Relaxed structures: C2/m GaTe(20-1) on F-43m ZnTe(100)

3 cells of GaTe(20-1) on 8 of ZnTe(100), with [010] along [001]; the film is strained by +2.8% and −0.4% in the plane and −1.2% along its normal. The learned potential PET-MAD placed the film on the substrate, for up to three pairs of terminations. DFT then relaxed up to 6 Å on each side of the interface, with the rest of the substrate held and the rest of the film rigid, and the same atoms of each slab alone.

The interface (54 Ga, 102 Te and 48 Zn atoms), relaxed in r2SCAN+rVV10:
204
Lattice="-8.606 -8.606 0 4.303 -12.909 0 0 0 51.84" pbc="T T F"
Zn -0.003 -17.206 6.505
Te -4.299 -15.338 6.549
Zn -4.306 -12.903 6.505
Zn 4.3 -12.903 6.505
Te 0.004 -11.035 6.549
Zn -0.003 -8.6 6.505
Te -4.299 -6.732 6.549
Te 0.004 -2.429 6.549
Te -4.301 -19.076 6.553
Te 0.002 -14.773 6.553
Te -4.301 -10.47 6.553
Te 0.002 -6.167 6.553
Zn -6.45 -15.06 8.142
Zn -2.15 -15.058 8.144
Zn -6.453 -10.755 8.144
Zn -2.147 -10.757 8.142
Zn 2.153 -10.755 8.144
Zn -6.45 -6.454 8.142
Zn -2.15 -6.452 8.144
Zn -2.148 -2.151 8.142
Te -2.138 -17.211 9.68
Te -6.441 -12.908 9.68
Te -2.165 -12.907 9.68
Te 2.165 -12.908 9.68
Te -6.468 -8.604 9.68
Te -2.138 -8.605 9.68
Te 2.138 -8.604 9.68
Te -2.165 -4.301 9.68
Zn -4.303 -17.212 11.204
Zn -4.303 -12.909 11.204
Zn 0 -12.909 11.204
Zn -4.303 -8.606 11.204
Zn 0 -8.606 11.204
Zn -4.303 -4.303 11.204
Zn 0 -4.303 11.204
Zn 0 0 11.204
Te -4.303 -19.363 12.726
Te -4.303 -15.06 12.726
Te 0 -15.06 12.726
Te -4.303 -10.758 12.726
Te 0 -10.757 12.726
Te -4.303 -6.454 12.726
Te 0 -6.454 12.726
Te 0 -2.151 12.726
Zn -2.151 -15.06 14.247
Zn -6.455 -10.758 14.247
Zn -2.152 -10.758 14.247
Zn 2.152 -10.757 14.247
Zn -6.455 -6.455 14.247
Zn -2.151 -6.454 14.247
Zn 2.151 -6.454 14.247
Zn -2.151 -2.151 14.247
Te -2.152 -17.212 15.768
Te -6.455 -12.909 15.768
Te -2.151 -12.909 15.768
Te 2.152 -12.909 15.768
Te -6.455 -8.606 15.768
Te -2.151 -8.606 15.768
Te 2.152 -8.606 15.768
Te -2.151 -4.303 15.768
Zn -4.303 -17.212 17.29
Zn -4.303 -12.909 17.29
Zn 0 -12.909 17.29
Zn -4.303 -8.606 17.29
Zn 0 -8.606 17.29
Zn -4.303 -4.303 17.29
Zn 0 -4.303 17.29
Zn 0 0 17.29
Te -4.29 -19.345 18.814
Te -4.31 -15.077 18.816
Te -0.008 -15.044 18.803
Te 0.011 -10.779 18.798
Te -4.33 -10.749 18.814
Te -4.3 -6.468 18.796
Te 0.007 -6.442 18.792
Te 0.024 -2.159 18.813
Zn -2.128 -19.336 20.347
Zn -2.155 -15.073 20.35
Zn -2.166 -10.796 20.302
Zn 2.159 -10.752 20.341
Zn -2.141 -6.461 20.316
Zn 2.132 -6.451 20.349
Zn -2.135 -2.154 20.311
Zn -6.46 -10.75 20.405
Te -1.807 -8.652 21.83
Te -2.47 -4.301 21.848
Te -6.254 -12.931 21.943
Te -2.443 -12.924 21.924
Te 2.439 -12.91 21.908
Te 1.877 -8.604 21.938
Te -6.654 -8.549 21.947
Te -1.862 -17.205 21.962
Zn -0.002 -12.92 22.015
Zn -4.296 -17.204 22.064
Zn -4.213 -8.482 22.342
Zn -0.074 -4.419 22.468
Te -6.296 -10.645 25.182
Te -3.497 -7.721 25.209
Te -0.483 -4.901 25.283
Te -3.234 -19.434 25.889
Te -0.34 -16.554 25.884
Te -5.055 -14.713 25.854
Te 2.534 -13.701 25.916
Te -2.208 -11.814 25.881
Te 0.655 -9 25.857
Ga -6.837 -12.854 26.543
Ga -4.079 -10 26.506
Ga -1.19 -7.189 26.48
Ga -7.83 -9.068 26.695
Ga -5.027 -6.157 26.716
Ga -2.128 -3.309 26.709
Ga -3.164 -13.736 27.493
Ga -0.312 -10.871 27.517
Ga 2.557 -8 27.477
Ga -4.359 -18.299 28.084
Ga -1.473 -15.432 28.081
Ga 1.387 -12.563 28.095
Ga -6.844 -12.915 28.943
Ga -3.999 -10.045 28.919
Ga -1.149 -7.176 28.903
Ga -7.764 -9.136 29.113
Ga -4.903 -6.266 29.126
Ga -2.027 -3.402 29.125
Te -2.447 -17.335 29.714
Te 0.422 -14.466 29.714
Te -4.302 -12.589 29.685
Te 3.29 -11.597 29.714
Te -1.465 -9.707 29.683
Te 1.395 -6.855 29.652
Te -5.534 -8.501 30.443
Te -2.666 -5.632 30.443
Te 0.203 -2.763 30.443
Te -4.434 -15.357 32.572
Te -1.565 -12.489 32.572
Te 1.303 -9.62 32.572
Te -3.218 -19.432 33.299
Te -0.349 -16.563 33.299
Te 2.519 -13.695 33.299
Te -5.623 -11.287 33.393
Te -2.755 -8.418 33.393
Te 0.114 -5.549 33.393
Ga -5.072 -17.578 33.895
Ga -2.204 -14.709 33.895
Ga 0.665 -11.841 33.895
Ga -5.948 -13.834 34.158
Ga -3.08 -10.966 34.158
Ga -0.211 -8.097 34.158
Ga -4.174 -21.339 34.922
Ga -1.305 -18.471 34.922
Ga 1.564 -15.602 34.922
Ga -6.796 -10.129 35.544
Ga -3.927 -7.26 35.544
Ga -1.058 -4.391 35.544
Ga -5.02 -17.635 36.312
Ga -2.151 -14.766 36.312
Ga 0.717 -11.897 36.312
Ga -5.893 -13.889 36.574
Ga -3.024 -11.02 36.574
Ga -0.155 -8.152 36.574
Te -2.477 -17.314 37.076
Te 0.391 -14.445 37.076
Te 3.26 -11.576 37.076
Te -4.881 -9.164 37.168
Te -2.012 -6.295 37.168
Te 0.857 -3.427 37.168
Te -3.665 -13.239 37.897
Te -0.796 -10.37 37.897
Te 2.072 -7.501 37.897
Te -6.867 -7.187 40.026
Te -3.999 -4.318 40.026
Te -1.13 -1.449 40.026
Te -3.754 -16.025 40.847
Te -0.885 -13.156 40.847
Te -5.651 -11.261 40.753
Te 1.984 -10.288 40.847
Te -2.783 -8.393 40.753
Te 0.086 -5.524 40.753
Ga -7.507 -9.415 41.364
Ga -4.639 -6.546 41.364
Ga -1.77 -3.678 41.364
Ga -4.076 -18.57 41.602
Ga -1.208 -15.702 41.602
Ga 1.661 -12.833 41.602
Ga -6.601 -13.183 42.38
Ga -3.732 -10.315 42.38
Ga -0.864 -7.446 42.38
Ga -4.917 -14.867 43.009
Ga -2.048 -11.998 43.009
Ga 0.82 -9.129 43.009
Ga -7.423 -9.497 43.775
Ga -4.555 -6.629 43.775
Ga -1.686 -3.76 43.775
Ga -4.011 -18.642 44.011
Ga -1.142 -15.774 44.011
Ga 1.726 -12.905 44.011
Te -5.863 -16.789 44.623
Te -2.994 -13.92 44.623
Te -0.126 -11.052 44.623
Te -4.886 -9.165 44.559
Te -2.018 -6.297 44.559
Te 0.851 -3.428 44.559
Te -1.783 -18.001 45.337
Te 1.086 -15.133 45.337
Te 3.955 -12.264 45.337

The strained slab of C2/m GaTe(20-1) alone (54 Ga and 54 Te atoms), relaxed in r2SCAN+rVV10:
108
Lattice="-8.606 -8.606 0 4.303 -12.909 0 0 0 33.6" pbc="T T F"
Te -6.29 -10.616 6.713
Te -3.421 -7.747 6.712
Te -0.552 -4.878 6.713
Te -5.08 -14.694 7.436
Te -2.212 -11.826 7.436
Te 0.657 -8.957 7.436
Te -3.193 -19.446 7.486
Te -0.325 -16.578 7.486
Te 2.544 -13.709 7.486
Ga -6.93 -12.845 8.033
Ga -4.061 -9.977 8.033
Ga -1.193 -7.107 8.033
Ga -7.825 -9.077 8.263
Ga -4.957 -6.208 8.263
Ga -2.088 -3.339 8.263
Ga -3.174 -13.732 9.056
Ga -0.305 -10.863 9.056
Ga 2.563 -7.994 9.056
Ga -4.347 -18.294 9.653
Ga -1.478 -15.426 9.653
Ga 1.39 -12.557 9.653
Ga -6.87 -12.901 10.446
Ga -4.002 -10.033 10.446
Ga -1.133 -7.164 10.445
Ga -7.749 -9.146 10.679
Ga -4.88 -6.278 10.679
Ga -2.012 -3.409 10.679
Te -4.333 -12.57 11.216
Te -1.465 -9.701 11.215
Te 1.404 -6.832 11.216
Te -2.432 -17.34 11.274
Te 0.437 -14.472 11.274
Te 3.305 -11.603 11.274
Te -5.519 -8.507 12.003
Te -2.651 -5.638 12.003
Te 0.218 -2.769 12.003
Te -4.419 -15.363 14.132
Te -1.55 -12.494 14.132
Te 1.319 -9.626 14.132
Te -3.203 -19.438 14.859
Te -0.334 -16.569 14.859
Te 2.535 -13.701 14.859
Te -5.608 -11.293 14.953
Te -2.739 -8.424 14.953
Te 0.129 -5.555 14.953
Ga -5.057 -17.584 15.455
Ga -2.188 -14.715 15.455
Ga 0.68 -11.847 15.455
Ga -5.933 -13.84 15.718
Ga -3.065 -10.972 15.718
Ga -0.196 -8.103 15.718
Ga -4.158 -21.345 16.482
Ga -1.29 -18.476 16.482
Ga 1.579 -15.608 16.482
Ga -6.78 -10.134 17.105
Ga -3.912 -7.266 17.105
Ga -1.043 -4.397 17.105
Ga -5.005 -17.64 17.872
Ga -2.136 -14.772 17.872
Ga 0.733 -11.903 17.872
Ga -5.878 -13.895 18.134
Ga -3.009 -11.026 18.134
Ga -0.14 -8.158 18.134
Te -2.462 -17.32 18.636
Te 0.406 -14.451 18.636
Te 3.275 -11.582 18.636
Te -4.865 -9.17 18.728
Te -1.997 -6.301 18.728
Te 0.872 -3.433 18.728
Te -3.65 -13.245 19.457
Te -0.781 -10.376 19.457
Te 2.088 -7.507 19.457
Te -6.852 -7.192 21.586
Te -3.983 -4.324 21.586
Te -1.115 -1.455 21.586
Te -5.636 -11.267 22.313
Te -2.768 -8.399 22.313
Te 0.101 -5.53 22.313
Te -3.738 -16.031 22.407
Te -0.87 -13.162 22.407
Te 1.999 -10.294 22.407
Ga -7.492 -9.421 22.924
Ga -4.623 -6.552 22.924
Ga -1.755 -3.683 22.924
Ga -4.061 -18.576 23.162
Ga -1.193 -15.708 23.162
Ga 1.676 -12.839 23.162
Ga -6.586 -13.189 23.94
Ga -3.717 -10.321 23.94
Ga -0.848 -7.452 23.94
Ga -4.902 -14.873 24.569
Ga -2.033 -12.004 24.569
Ga 0.836 -9.135 24.569
Ga -7.408 -9.503 25.335
Ga -4.54 -6.634 25.335
Ga -1.671 -3.766 25.335
Ga -3.996 -18.648 25.571
Ga -1.127 -15.78 25.571
Ga 1.742 -12.911 25.571
Te -4.871 -9.171 26.119
Te -2.003 -6.303 26.119
Te 0.866 -3.434 26.119
Te -5.848 -16.795 26.183
Te -2.979 -13.926 26.183
Te -0.111 -11.057 26.183
Te -1.767 -18.007 26.897
Te 1.101 -15.139 26.897
Te 3.97 -12.27 26.897

The interface (54 Ga, 102 Te and 48 Zn atoms), relaxed in r2SCAN+rVV10:
204
Lattice="-8.606 -8.606 0 4.303 -12.909 0 0 0 56" pbc="T T F"
Te -4.298 -15.077 7.076
Te 0.006 -10.774 7.076
Te -4.298 -6.471 7.076
Te 0.006 -2.168 7.076
Zn -5.872 -15.054 9.003
Zn -2.727 -15.051 9.008
Zn -1.569 -10.751 9.003
Zn -7.03 -10.748 9.008
Zn 1.576 -10.748 9.008
Zn -5.872 -6.448 9.003
Zn -2.727 -6.445 9.008
Zn -1.569 -2.145 9.003
Te -2.15 -17.208 10.397
Te -6.453 -12.905 10.397
Te -2.152 -12.899 10.399
Te 2.153 -12.905 10.397
Te -6.455 -8.597 10.399
Te -2.15 -8.602 10.397
Te 2.151 -8.596 10.399
Te -2.152 -4.293 10.399
Zn -4.303 -21.494 11.938
Zn -4.302 -17.234 11.935
Zn 0 -17.191 11.938
Zn -4.303 -12.888 11.938
Zn 0.001 -12.931 11.935
Zn -4.302 -8.628 11.935
Zn 0 -8.585 11.938
Zn 0.001 -4.325 11.935
Te -4.303 -19.363 13.449
Te -4.303 -15.06 13.449
Te 0 -15.06 13.449
Te -4.303 -10.758 13.449
Te 0 -10.757 13.449
Te -4.303 -6.454 13.449
Te 0 -6.454 13.449
Te 0 -2.151 13.449
Zn -2.151 -15.06 14.97
Zn -6.455 -10.758 14.97
Zn -2.152 -10.758 14.97
Zn 2.152 -10.757 14.97
Zn -6.455 -6.455 14.97
Zn -2.151 -6.454 14.97
Zn 2.151 -6.454 14.97
Zn -2.151 -2.151 14.97
Te -2.152 -17.212 16.492
Te -6.455 -12.909 16.492
Te -2.151 -12.909 16.492
Te 2.152 -12.909 16.492
Te -6.455 -8.606 16.492
Te -2.151 -8.606 16.492
Te 2.152 -8.606 16.492
Te -2.151 -4.303 16.492
Zn -4.303 -17.212 18.013
Zn -4.303 -12.909 18.013
Zn 0 -12.909 18.013
Zn -4.303 -8.606 18.013
Zn 0 -8.606 18.013
Zn -4.303 -4.303 18.013
Zn 0 -4.303 18.013
Zn 0 0 18.013
Te -4.303 -19.363 19.534
Te -4.303 -15.06 19.534
Te 0 -15.06 19.534
Te -4.303 -10.758 19.534
Te 0 -10.757 19.534
Te -4.303 -6.454 19.534
Te 0 -6.454 19.534
Te 0 -2.151 19.534
Zn -6.476 -10.77 21.043
Zn -2.13 -10.749 21.049
Zn -6.435 -6.435 21.044
Zn -2.132 -2.154 21.049
Zn -6.434 -15.073 21.053
Zn -2.174 -15.06 21.056
Zn 2.129 -10.752 21.055
Zn -2.172 -6.448 21.053
Te -6.457 -8.602 22.545
Te -2.151 -17.208 22.6
Te -6.465 -12.918 22.581
Te -2.16 -12.897 22.582
Te 2.146 -12.912 22.578
Te -2.14 -8.599 22.587
Te 2.15 -8.608 22.608
Te -2.156 -4.297 22.594
Zn -4.291 -20.967 23.967
Zn -4.299 -17.826 24.003
Zn 0.004 -16.617 24.01
Zn -0.006 -13.47 23.987
Zn -4.315 -12.299 23.97
Zn -4.314 -9.166 23.95
Zn 0 -8.01 24.019
Zn -0.004 -4.87 24.007
Te -4.296 -19.422 25.913
Te -0.026 -15.026 25.924
Te -4.377 -10.718 25.887
Te -0.046 -6.433 25.945
Te -7.816 -9.74 28.708
Te -4.946 -6.875 28.705
Te -2.074 -4.018 28.73
Te -4.732 -18.558 29.54
Te -1.863 -15.7 29.511
Te -6.595 -13.815 29.46
Te 1.011 -12.83 29.495
Te -3.721 -10.969 29.537
Te -0.876 -8.107 29.473
Ga -5.587 -9.103 30.042
Ga -2.722 -6.246 30.047
Ga 0.155 -3.361 30.047
Ga -2.176 -18.246 30.279
Ga 0.689 -15.376 30.276
Ga 3.555 -12.51 30.275
Ga -4.716 -12.87 31.125
Ga -1.823 -9.984 31.134
Ga 1.033 -7.116 31.076
Ga -3.009 -14.559 31.686
Ga -0.131 -11.69 31.68
Ga 2.722 -8.807 31.694
Ga -5.535 -9.153 32.463
Ga -2.669 -6.288 32.463
Ga 0.203 -3.414 32.463
Ga -2.109 -18.314 32.701
Ga 0.758 -15.443 32.699
Ga 3.629 -12.575 32.699
Te -0.13 -5.952 33.231
Te -3.964 -16.467 33.299
Te -1.095 -13.598 33.299
Te -5.877 -11.684 33.261
Te 1.773 -10.73 33.299
Te -3.005 -8.815 33.267
Te -7.051 -7.633 34.028
Te -4.183 -4.764 34.028
Te -1.314 -1.895 34.028
Te -5.951 -14.489 36.157
Te -3.082 -11.621 36.157
Te -0.213 -8.752 36.157
Te -4.735 -18.564 36.884
Te -1.866 -15.696 36.884
Te 1.002 -12.827 36.884
Te -7.14 -10.419 36.978
Te -4.271 -7.55 36.978
Te -1.403 -4.682 36.978
Ga -3.72 -13.842 37.48
Ga -0.852 -10.973 37.48
Ga 2.017 -8.104 37.48
Ga -4.597 -10.098 37.743
Ga -1.728 -7.229 37.743
Ga 1.141 -4.361 37.743
Ga -2.822 -17.603 38.508
Ga 0.047 -14.734 38.508
Ga 2.915 -11.866 38.508
Ga -8.313 -9.261 39.13
Ga -5.444 -6.392 39.13
Ga -2.575 -3.523 39.13
Ga -3.668 -13.898 39.897
Ga -0.799 -11.03 39.897
Ga 2.069 -8.161 39.897
Ga -4.541 -10.153 40.16
Ga -1.672 -7.284 40.16
Ga 1.196 -4.415 40.16
Te -3.994 -16.446 40.661
Te -1.126 -13.577 40.661
Te 1.743 -10.709 40.661
Te -6.397 -8.296 40.753
Te -3.529 -5.428 40.753
Te -0.66 -2.559 40.753
Te -5.182 -12.371 41.482
Te -2.313 -9.502 41.482
Te 0.556 -6.634 41.482
Te -4.081 -19.228 43.611
Te -1.212 -16.359 43.611
Te 1.656 -13.49 43.611
Te -7.168 -10.394 44.338
Te -4.3 -7.525 44.338
Te -1.431 -4.656 44.338
Te -5.271 -15.157 44.432
Te -2.402 -12.289 44.432
Te 0.467 -9.42 44.432
Ga -1.853 -18.587 44.949
Ga 1.016 -15.719 44.949
Ga 3.885 -12.85 44.949
Ga -2.725 -14.834 45.187
Ga 0.144 -11.965 45.187
Ga 3.013 -9.097 45.187
Ga -5.249 -9.447 45.965
Ga -2.381 -6.578 45.965
Ga 0.488 -3.71 45.965
Ga -6.434 -13.999 46.594
Ga -3.565 -11.13 46.594
Ga -0.696 -8.262 46.594
Ga -1.769 -18.67 47.361
Ga 1.1 -15.801 47.361
Ga 3.969 -12.932 47.361
Ga -5.528 -17.775 47.596
Ga -2.659 -14.906 47.596
Ga 0.209 -12.037 47.596
Te -6.403 -8.298 48.144
Te -3.535 -5.429 48.144
Te -0.666 -2.56 48.144
Te -4.511 -13.052 48.208
Te -1.643 -10.184 48.208
Te 1.226 -7.315 48.208
Te -3.299 -17.134 48.922
Te -0.431 -14.265 48.922
Te 2.438 -11.396 48.922
